Relaxed structures from a DFT study of Au on Si's site at the 30° Shockley partial in Si (Fd-3m)

They can include metastable forms and reference structures, such as a clean host or a free molecule. Learned potentials proposed many of the starting structures, and made any amorphous part.

The defect in the dipole's cell (AuSi575, net moment 1 μB), relaxed in r2SCAN:
576
Lattice="20.5541 -18.8822 0.9265 19.5229 18.8822 -0.7957 0 0 15.3992" pbc="T T T"
Si 11.984 6.649 -0.263
Si 11.992 9.029 -0.306
Si 27.568 9.821 -0.276
Si 25.383 6.668 -0.185
Si 25.363 9.018 -0.191
Si 14.233 9.807 -0.195
Si 14.259 12.174 -0.173
Si 16.551 3.531 -0.081
Si 23.225 3.529 -0.072
Si 16.5 5.887 -0.147
Si 23.173 5.881 -0.128
Si 18.725 6.667 -0.122
Si 18.707 9.023 -0.137
Si 20.93 9.806 -0.136
Si 20.939 12.163 -0.107
Si 23.159 12.949 -0.136
Si 16.501 12.952 -0.114
Si 23.194 15.305 -0.069
Si 21.018 2.739 -0.044
Si 16.559 15.311 -0.042
Si 18.8 16.105 -0.019
Si 12.38 -0.411 0.143
Si 18.918 -0.399 0.086
Si 14.552 0.389 0.072
Si 21.124 0.385 0.067
Si 19.051 -2.753 0.187
Si 12.423 -2.779 0.267
Si 25.74 -2.769 0.288
Si 28.089 -6.67 0.429
Si 10.289 -6.035 0.431
Si 10.285 -3.727 0.434
Si 8.049 -6.728 0.549
Si 30.358 -3.51 0.537
Si 30.332 -5.884 0.555
Si 5.877 -2.773 0.667
Si 32.611 -2.734 0.849
Si 5.951 -0.392 0.845
Si 3.787 0.409 0.935
Si 39.539 -0.407 1.055
Si 37.343 0.395 1.101
Si 4.061 2.764 1.16
Si 6.33 3.529 1.244
Si 32.8 -0.385 1.261
Si 6.375 5.893 1.324
Si 33.104 3.599 1.412
Si 33.127 5.939 1.464
Si 8.624 6.644 1.527
Si 30.897 2.852 1.618
Si 28.701 6.696 1.581
Si 28.688 9.04 1.614
Si 10.88 9.821 1.603
Si 9.186 -0.624 1.717
Si 10.949 2.694 1.685
Si 13.136 5.879 1.689
Si 26.508 5.869 1.714
Si 15.358 9.027 1.743
Si 24.253 9.799 1.742
Si 13.173 3.516 1.768
Si 26.554 3.504 1.75
Si 19.842 5.88 1.812
Si 15.367 6.666 1.764
Si 22.059 6.664 1.797
Si 22.037 9.017 1.785
Si 17.59 9.808 1.785
Si 24.254 12.148 1.77
Si 17.607 12.168 1.814
Si 19.837 12.952 1.827
Si 17.679 2.743 1.867
Si 24.345 2.737 1.852
Si 19.895 3.525 1.87
Si 19.888 15.31 1.898
Si 22.112 16.108 1.879
Si 15.597 -0.4 2.046
Si 22.238 -0.409 2.004
Si 28.8 -0.412 1.96
Si 11.247 0.367 2.04
Si 17.803 0.39 2.009
Si 24.428 0.385 1.991
Si 17.955 -16.119 2.081
Si 20.182 -15.322 2.07
Si 20.235 -12.965 2.146
Si 20.174 -3.541 2.124
Si 15.726 -2.755 2.132
Si 22.389 -2.76 2.136
Si 15.816 -12.163 2.194
Si 22.465 -12.182 2.167
Si 15.818 -9.813 2.224
Si 22.483 -9.823 2.201
Si 18.034 -9.03 2.191
Si 18.012 -6.677 2.182
Si 24.704 -6.685 2.237
Si 13.57 -5.909 2.24
Si 20.229 -5.895 2.177
Si 13.528 -3.554 2.193
Si 30.864 0.595 2.245
Si 11.386 -9.072 2.337
Si 24.716 -9.046 2.254
Si 26.936 -5.901 2.324
Si 26.897 -3.539 2.251
Si 9.17 -2.884 2.326
Si 29.201 -9.857 2.418
Si 11.375 -6.732 2.364
Si 29.125 -2.727 2.355
Si 31.461 -6.687 2.502
Si 6.942 -5.956 2.492
Si 6.961 -3.617 2.542
Si 33.705 -5.914 2.674
Si 7.255 0.365 2.696
Si 33.757 -3.55 2.75
Si 36.019 -2.778 2.821
Si 2.714 -0.405 2.851
Si 0.523 0.399 2.898
Si 36.282 -0.42 3.024
Si 34.115 0.38 3.103
Si 7.476 2.705 3.153
Si 34.194 2.76 3.287
Si 32.025 6.714 3.408
Si 9.746 3.431 3.541
Si 29.787 3.709 3.508
Si 9.752 5.823 3.486
Si 29.785 6.018 3.522
Si 11.989 6.642 3.591
Si 25.395 6.663 3.649
Si 11.996 9.021 3.554
Si 25.37 9.017 3.65
Si 27.582 9.807 3.566
Si 14.317 2.737 3.735
Si 27.65 2.757 3.692
Si 16.494 5.882 3.705
Si 23.181 5.881 3.718
Si 18.72 6.665 3.729
Si 18.706 9.022 3.713
Si 14.233 9.808 3.659
Si 20.93 9.807 3.713
Si 14.257 12.176 3.684
Si 20.945 12.165 3.741
Si 16.498 12.951 3.744
Si 23.166 12.954 3.71
Si 21.024 2.74 3.804
Si 16.544 3.525 3.772
Si 23.232 3.528 3.774
Si 16.554 15.31 3.819
Si 23.214 15.311 3.775
Si 18.792 16.105 3.838
Si 18.942 -0.398 3.934
Si 25.516 -0.406 3.938
Si 21.139 0.387 3.92
Si 27.688 0.39 3.852
Si 21.271 -16.116 3.988
Si 16.878 -15.316 4.03
Si 23.514 -15.323 4.018
Si 19.055 -2.752 4.038
Si 12.228 -0.429 4.05
Si 14.443 0.386 3.956
Si 16.914 -12.96 4.101
Si 23.573 -12.964 4.096
Si 19.134 -12.174 4.08
Si 19.143 -9.817 4.113
Si 21.367 -9.036 4.122
Si 21.348 -6.679 4.111
Si 16.902 -5.893 4.108
Si 23.573 -5.902 4.146
Si 16.848 -3.541 4.058
Si 23.521 -3.546 4.084
Si 12.417 -2.775 4.124
Si 25.741 -2.753 4.134
Si 25.816 -12.19 4.166
Si 12.507 -9.837 4.234
Si 25.842 -9.823 4.192
Si 14.712 -9.031 4.158
Si 14.692 -6.681 4.154
Si 28.083 -9.044 4.314
Si 28.092 -6.665 4.274
Si 10.246 -5.917 4.286
Si 10.226 -3.555 4.297
Si 30.347 -3.463 4.329
Si 8.046 -6.728 4.396
Si 30.332 -5.85 4.377
Si 5.918 -2.792 4.509
Si 6.129 -0.429 4.634
Si 32.634 -2.739 4.665
Si 3.921 0.391 4.74
Si 30.93 0.606 4.703
Si 39.497 -0.408 4.944
Si 32.986 -0.404 5.004
Si 37.308 0.397 5
Si 4.08 2.755 5
Si 6.344 3.519 5.078
Si 33.132 3.614 5.231
Si 6.383 5.888 5.165
Si 30.931 2.865 5.338
Si 33.139 5.951 5.308
Si 8.63 6.646 5.372
Si 10.874 9.843 5.447
Si 13.127 5.868 5.546
Si 28.693 6.731 5.479
Si 28.687 9.065 5.488
Si 10.921 2.68 5.551
Si 13.158 3.5 5.625
Si 26.538 3.552 5.611
Si 26.498 5.904 5.576
Si 15.361 6.659 5.615
Si 22.062 6.664 5.643
Si 15.357 9.021 5.593
Si 22.037 9.017 5.632
Si 17.59 9.803 5.636
Si 24.252 9.8 5.583
Si 24.249 12.148 5.62
Si 28.988 -0.361 5.69
Si 17.685 2.745 5.715
Si 24.343 2.746 5.707
Si 19.9 3.527 5.718
Si 19.845 5.882 5.659
Si 17.612 12.163 5.663
Si 19.842 12.951 5.675
Si 19.896 15.309 5.743
Si 22.124 16.107 5.721
Si 17.829 0.393 5.842
Si 17.954 -16.116 5.941
Si 20.181 -15.318 5.927
Si 15.633 -0.4 5.858
Si 22.242 -0.403 5.868
Si 24.434 0.392 5.852
Si 20.235 -12.96 5.999
Si 15.826 -12.154 6.04
Si 22.465 -12.173 6.02
Si 18.039 -9.024 6.043
Si 18.015 -6.672 6.036
Si 20.232 -5.891 6.03
Si 13.536 -3.555 6.043
Si 20.176 -3.537 5.977
Si 15.734 -2.753 5.977
Si 22.392 -2.755 5.989
Si 11.09 0.348 5.99
Si 15.823 -9.805 6.074
Si 22.487 -9.814 6.051
Si 24.721 -9.033 6.104
Si 24.716 -6.67 6.085
Si 13.577 -5.907 6.083
Si 26.92 -3.51 6.091
Si 11.389 -9.065 6.163
Si 11.38 -6.729 6.166
Si 26.951 -5.878 6.167
Si 29.156 -2.688 6.17
Si 29.201 -9.853 6.266
Si 31.446 -6.655 6.344
Si 6.937 -5.961 6.346
Si 9.144 -2.874 6.303
Si 6.944 -3.623 6.42
Si 33.694 -5.902 6.527
Si 33.736 -3.535 6.606
Si 7.089 0.394 6.649
Si 35.999 -2.768 6.675
Si 2.776 -0.405 6.652
Si 0.584 0.399 6.714
Si 36.174 -0.403 6.91
Si 9.14 -0.621 6.96
Si 33.977 0.423 6.996
Si 7.446 2.724 7.023
Si 34.164 2.786 7.14
Si 29.845 3.575 7.326
Si 9.744 5.831 7.34
Si 32.032 6.724 7.254
Si 9.731 3.442 7.398
Si 29.827 5.928 7.357
Si 11.982 6.653 7.441
Si 11.99 9.036 7.399
Si 27.568 9.828 7.422
Si 27.661 2.78 7.524
Si 25.376 6.691 7.498
Si 25.359 9.034 7.5
Si 14.232 9.809 7.505
Si 14.258 12.176 7.527
Si 27.84 0.433 7.604
Si 14.332 2.736 7.582
Si 16.551 3.532 7.621
Si 23.227 3.531 7.626
Si 16.501 5.888 7.555
Si 23.173 5.885 7.571
Si 18.726 6.667 7.579
Si 18.708 9.023 7.564
Si 20.932 9.806 7.564
Si 20.94 12.163 7.593
Si 23.16 12.947 7.563
Si 16.5 12.952 7.587
Si 23.194 15.304 7.631
Si 25.637 -0.388 7.743
Si 21.021 2.741 7.656
Si 16.56 15.312 7.659
Si 18.802 16.106 7.681
Si 21.288 -16.115 7.832
Si 12.378 -0.411 7.844
Si 18.928 -0.396 7.798
Si 14.55 0.389 7.776
Si 21.138 0.389 7.784
Si 16.865 -15.314 7.884
Si 23.528 -15.323 7.859
Si 23.58 -12.963 7.94
Si 19.133 -12.171 7.932
Si 16.847 -3.534 7.912
Si 23.54 -3.53 7.931
Si 19.058 -2.749 7.893
Si 16.911 -12.956 7.952
Si 25.823 -12.191 8.01
Si 19.148 -9.813 7.963
Si 25.846 -9.821 8.04
Si 14.71 -9.028 8.009
Si 21.372 -9.029 7.973
Si 14.686 -6.679 8.007
Si 21.359 -6.671 7.961
Si 16.898 -5.888 7.961
Si 23.586 -5.889 7.994
Si 12.423 -2.778 7.967
Si 25.766 -2.737 7.978
Si 12.496 -9.813 8.084
Si 28.091 -6.654 8.124
Si 10.289 -6.033 8.13
Si 10.285 -3.725 8.134
Si 28.084 -9.036 8.162
Si 8.049 -6.724 8.248
Si 30.323 -5.823 8.229
Si 30.327 -3.428 8.186
Si 5.878 -2.775 8.367
Si 32.607 -2.719 8.527
Si 5.95 -0.393 8.546
Si 3.785 0.41 8.637
Si 39.552 -0.408 8.76
Si 37.362 0.398 8.806
Si 32.863 -0.375 8.917
Si 4.062 2.765 8.861
Si 6.331 3.531 8.945
Si 6.376 5.897 9.024
Si 33.124 3.622 9.103
Si 33.141 5.959 9.16
Si 8.625 6.652 9.227
Si 30.908 2.917 9.283
Si 28.704 6.728 9.288
Si 28.691 9.063 9.319
Si 10.871 9.855 9.298
Si 9.184 -0.625 9.416
Si 10.949 2.694 9.384
Si 26.532 3.596 9.427
Si 13.135 5.881 9.388
Si 26.498 5.935 9.408
Si 15.357 9.03 9.443
Si 24.255 9.799 9.444
Si 13.173 3.517 9.468
Si 19.844 5.881 9.512
Si 15.367 6.668 9.464
Si 22.061 6.665 9.498
Si 22.039 9.017 9.485
Si 17.59 9.809 9.486
Si 24.255 12.148 9.471
Si 17.607 12.169 9.515
Si 19.837 12.953 9.528
Si 28.847 -0.332 9.594
Si 17.681 2.744 9.568
Si 24.356 2.752 9.55
Si 19.899 3.526 9.571
Si 19.887 15.31 9.599
Si 22.112 16.106 9.58
Si 15.599 -0.399 9.747
Si 22.311 -0.392 9.704
Si 11.244 0.368 9.74
Si 17.805 0.392 9.712
Si 24.532 0.401 9.68
Si 17.964 -16.115 9.782
Si 20.189 -15.318 9.771
Si 20.24 -12.96 9.846
Si 20.195 -3.528 9.826
Si 15.728 -2.753 9.833
Si 22.418 -2.745 9.841
Si 30.928 0.649 9.791
Si 22.47 -12.175 9.868
Si 15.828 -12.149 9.893
Si 15.827 -9.801 9.923
Si 22.49 -9.814 9.901
Si 18.043 -9.019 9.891
Si 18.023 -6.666 9.883
Si 24.718 -6.667 9.937
Si 13.573 -5.903 9.941
Si 20.242 -5.883 9.878
Si 13.529 -3.55 9.893
Si 26.92 -3.506 9.947
Si 11.391 -9.06 10.038
Si 24.723 -9.032 9.953
Si 26.949 -5.874 10.022
Si 9.17 -2.885 10.026
Si 29.134 -2.658 10.045
Si 29.2 -9.845 10.116
Si 11.377 -6.723 10.065
Si 31.443 -6.637 10.193
Si 6.943 -5.957 10.194
Si 6.961 -3.619 10.243
Si 33.699 -5.902 10.369
Si 33.744 -3.54 10.441
Si 7.254 0.365 10.395
Si 36.012 -2.774 10.517
Si 2.714 -0.407 10.555
Si 0.523 0.399 10.606
Si 36.289 -0.419 10.724
Si 34.12 0.381 10.797
Si 7.476 2.706 10.852
Si 34.194 2.761 10.98
Si 32.038 6.728 11.107
Si 9.746 3.434 11.24
Si 29.809 3.74 11.198
Si 9.752 5.826 11.184
Si 29.801 6.043 11.223
Si 11.991 9.033 11.244
Si 27.64 2.881 11.347
Si 11.986 6.651 11.286
Si 27.584 9.808 11.276
Si 14.318 2.736 11.433
Si 16.495 5.883 11.404
Si 23.183 5.883 11.42
Si 18.721 6.665 11.429
Si 25.395 6.672 11.363
Si 18.707 9.023 11.412
Si 25.37 9.023 11.359
Si 14.23 9.815 11.356
Si 20.931 9.807 11.413
Si 14.251 12.184 11.381
Si 20.945 12.164 11.441
Si 16.494 12.954 11.443
Si 23.168 12.95 11.412
Si 27.798 0.57 11.484
Si 21.03 2.742 11.504
Si 16.544 3.526 11.471
Si 23.237 3.53 11.475
Si 16.545 15.314 11.518
Si 23.215 15.308 11.476
Si 18.785 16.106 11.538
Si 18.961 -0.395 11.626
Si 21.166 0.39 11.608
Si 21.273 -16.115 11.69
Si 16.879 -15.315 11.728
Si 23.515 -15.32 11.719
Si 19.062 -2.748 11.736
Si 12.226 -0.428 11.749
Si 25.642 -0.36 11.664
Si 14.439 0.386 11.653
Si 16.916 -12.958 11.8
Si 23.575 -12.961 11.796
Si 19.137 -12.169 11.78
Si 19.149 -9.81 11.813
Si 21.375 -9.024 11.822
Si 21.364 -6.665 11.812
Si 16.906 -5.889 11.807
Si 23.593 -5.879 11.847
Si 16.853 -3.537 11.757
Si 23.565 -3.517 11.791
Si 12.416 -2.774 11.824
Si 25.817 -12.184 11.866
Si 12.515 -9.825 11.934
Si 25.845 -9.815 11.892
Si 14.718 -9.023 11.858
Si 14.697 -6.675 11.854
Si 25.8 -2.717 11.852
Si 28.084 -9.031 12.014
Si 28.096 -6.646 11.976
Si 10.246 -5.915 11.988
Si 10.226 -3.554 11.998
Si 8.047 -6.727 12.102
Si 30.322 -5.803 12.086
Si 30.329 -3.387 12.067
Si 5.918 -2.793 12.21
Si 30.907 0.569 12.184
Si 6.13 -0.43 12.334
Si 32.634 -2.737 12.366
Si 3.922 0.391 12.441
Si 39.485 -0.407 12.65
Si 32.957 -0.406 12.681
Si 37.29 0.396 12.711
Si 4.081 2.755 12.7
Si 6.344 3.52 12.777
Si 33.111 3.588 12.922
Si 6.384 5.888 12.864
Si 30.912 2.793 13.009
Si 33.129 5.932 13.007
Si 8.63 6.647 13.071
Si 10.874 9.844 13.142
Si 10.922 2.681 13.249
Si 13.126 5.87 13.24
Si 28.7 6.714 13.19
Si 28.69 9.053 13.195
Si 13.158 3.502 13.321
Si 26.545 3.539 13.328
Si 26.502 5.894 13.289
Si 15.361 6.66 13.313
Si 22.062 6.663 13.344
Si 15.355 9.023 13.289
Si 22.038 9.016 13.333
Si 17.589 9.804 13.334
Si 24.253 9.796 13.294
Si 24.25 12.145 13.325
Au 29.003 -0.334 13.395
Si 17.685 2.745 13.413
Si 24.345 2.746 13.41
Si 19.901 3.527 13.417
Si 19.845 5.881 13.359
Si 17.61 12.164 13.36
Si 19.84 12.951 13.374
Si 19.894 15.309 13.441
Si 22.122 16.107 13.42
Si 17.83 0.392 13.53
Si 24.459 0.393 13.546
Si 17.947 -16.116 13.641
Si 20.177 -15.318 13.628
Si 15.633 -0.4 13.551
Si 22.259 -0.402 13.558
Si 20.234 -12.96 13.699
Si 15.817 -12.165 13.739
Si 22.465 -12.171 13.72
Si 18.036 -9.029 13.742
Si 18.014 -6.675 13.735
Si 20.232 -5.892 13.728
Si 13.535 -3.556 13.742
Si 20.18 -3.537 13.673
Si 15.733 -2.754 13.673
Si 22.398 -2.754 13.685
Si 11.09 0.349 13.689
Si 15.819 -9.813 13.773
Si 22.489 -9.81 13.751
Si 24.724 -9.028 13.804
Si 24.724 -6.661 13.788
Si 13.577 -5.909 13.783
Si 26.968 -3.486 13.821
Si 11.389 -9.069 13.865
Si 11.38 -6.732 13.868
Si 26.962 -5.865 13.877
Si 29.201 -9.851 13.963
Si 31.443 -6.653 14.039
Si 6.937 -5.96 14.049
Si 9.144 -2.874 14.004
Si 29.22 -2.677 14.015
Si 6.944 -3.623 14.121
Si 33.69 -5.901 14.229
Si 33.731 -3.534 14.311
Si 7.091 0.394 14.348
Si 35.99 -2.767 14.378
Si 2.774 -0.405 14.351
Si 0.58 0.398 14.414
Si 36.124 -0.399 14.613
Si 9.141 -0.621 14.66
Si 33.903 0.418 14.709
Si 7.447 2.724 14.722
Si 34.142 2.777 14.842
Si 29.84 3.481 15.031
Si 9.745 5.83 15.038
Si 32.019 6.696 14.954
Si 9.731 3.441 15.096
Si 29.824 5.86 15.058
Si 27.659 2.663 15.216
Si 14.331 2.737 15.279
Si 27.745 0.279 15.367
Si 21.284 -16.116 15.532
Si 25.544 -0.425 15.495
Si 16.848 -15.323 15.583
Si 23.525 -15.325 15.558
Si 23.578 -12.965 15.639
Si 19.125 -12.178 15.631
Si 23.52 -3.553 15.631
Si 16.842 -3.539 15.608
Si 16.902 -12.965 15.652
Si 25.821 -12.196 15.709
Si 19.141 -9.822 15.663
Si 25.843 -9.827 15.739
Si 14.702 -9.041 15.708
Si 21.365 -9.039 15.672
Si 14.681 -6.689 15.706
Si 21.349 -6.683 15.66
Si 16.892 -5.895 15.658
Si 23.573 -5.906 15.694
Si 12.488 -9.835 15.783
Si 28.081 -9.049 15.863
